Relaxed crystal structures

Rb3Co2O5 (Ama2), relaxed in r2SCAN+U:
{"group": "Ama2", "cell": {"a": 5.86, "b": 20.123, "c": 6.729}, "sites": [["Co", "4b", 0.25, 0.3252, 0], ["Co", "4b", 0.25, 0.1538, 0.8282], ["Rb", "4b", 0.25, 0.2718, 0.4947], ["Rb", "4b", 0.25, 0.4396, 0.4052], ["Rb", "4b", 0.25, 0.088, 0.3491], ["O", "4b", 0.25, 0.2366, 0.9428], ["O", "4b", 0.25, 0.3754, 0.7876], ["O", "4b", 0.25, 0.0767, 0.9418], ["O", "8c", 0.4976, 0.3428, 0.1478]]}

Rb3Co2O5 (C2/m), relaxed in r2SCAN+U:
{"group": "C2/m", "cell": {"a": 18.613, "b": 5.881, "c": 6.715, "beta": 84.11}, "sites": [["Co", "4i", 0.348, 0, 0.8685], ["Co", "4i", 0.1738, 0, 0.7974], ["Rb", "4i", 0.2289, 0, 0.2927], ["Rb", "4i", 0.418, 0, 0.3245], ["Rb", "4i", 0.0473, 0, 0.2437], ["O", "4i", 0.2718, 0, 0.7131], ["O", "4i", 0.4317, 0, 0.7259], ["O", "4i", 0.1087, 0, 0.6287], ["O", "8j", 0.3421, 0.2504, 0.0215]]}
